Relaxed point defects in Ba8HfTi7O24 (I4mm)

Each is one defect in a periodic cell, named by the atoms that it adds and removes. Nearby atoms may have rearranged, and its site needn't be the most stable one. Unless it was free, the lattice is the bulk crystal's, which may come from another functional.

One interstitial Cl atom (Ba16ClHf2O48Ti14, atomic moments summing to 0.9 μB), loosely relaxed in r2SCAN:
81
Lattice="4.0022 -4.0022 8.2039 -4.0022 4.0022 8.2039 -8.0045 -8.0045 0" pbc="T T T"
Ti -7.98 -7.967 1.939
Hf -4.041 -3.99 2.04
O -0.079 -2.029 2.041
O -6.121 -8.081 2.091
O -4.043 -6.084 2.123
Ba -6.068 -6.211 3.996
O -3.792 -3.98 4.083
O -0.073 -3.976 4.055
Ba -2.015 -1.93 4.129
O -4.018 -8.029 4.189
Ba -1.985 -5.968 4.176
Ba 1.92 -1.986 4.169
O -0.054 -0.023 4.185
O -6.003 -3.972 5.005
Ti -7.707 -3.957 5.838
Ti -4.081 -3.913 5.978
O -7.942 -2.121 6.039
Ti -8.094 -7.909 6.115
O -7.958 -5.988 6.065
O -4.073 -6.034 6.141
O 1.869 -4.013 6.148
O -4.076 -2.045 6.094
O -2.02 0.031 6.129
O -4.065 -10.04 6.171
O -6.007 -8.033 6.17
O -2.022 -8.03 6.168
O -0.063 -6.035 6.174
O -2.093 -4.01 6.184
O -0.067 -2.016 6.166
Ti -4.099 0.096 6.207
Ti -4.094 -7.916 6.254
Ti -0.03 -3.904 6.276
O -5.924 -4.018 6.876
O -4.039 0.001 8.067
Ba -2.133 -9.907 8.163
O -4.034 -7.99 8.172
Ba 1.954 -5.957 8.191
Ba -2.057 -5.926 8.186
Cl -8.17 -4.012 8.197
O -0.056 -3.978 8.15
O 3.949 -4.023 8.232
Ba -2.073 -1.982 8.171
Ba 1.97 -1.996 8.186
Ba -5.968 -1.864 8.229
O -0.057 0.056 8.156
Ba -2.165 1.932 8.186
Ba -5.975 -6.094 8.289
O -3.981 -3.978 8.365
O -4.052 -10.075 10.222
O -6.004 -8.047 10.215
O -0.074 -5.935 10.202
O 1.919 -4.006 10.233
Ti -3.976 -3.88 10.183
O -0.059 -2.037 10.218
O -5.981 0.015 10.185
O -2.12 0.001 10.232
Hf -0.054 0.021 10.237
O -2.106 -8.035 10.258
Ti -4.037 -7.929 10.29
O -4.045 -6.049 10.273
O -8.038 -5.938 10.346
Ti 0.035 -3.957 10.322
O -2.072 -3.933 10.254
O -4.072 -1.994 10.286
O -6.064 -4.015 10.357
Ti -4.067 0.081 10.401
Ti -7.904 -4.012 10.568
O -4.195 -8.044 12.192
Ba -2.029 -5.732 12.199
O -0.017 -3.96 12.229
Ba -2.066 -1.964 12.345
Ba 1.976 -2.008 12.303
O -0.077 -0.002 12.349
Ba -5.981 -5.99 12.38
O -4.051 -3.973 12.405
O -6.147 -8.027 14.306
Ti -7.961 -7.936 14.293
O -2.016 -3.984 14.335
Ti -4.077 -3.905 14.329
O -0.071 -2.025 14.335
O -4.046 -4.047 16.356
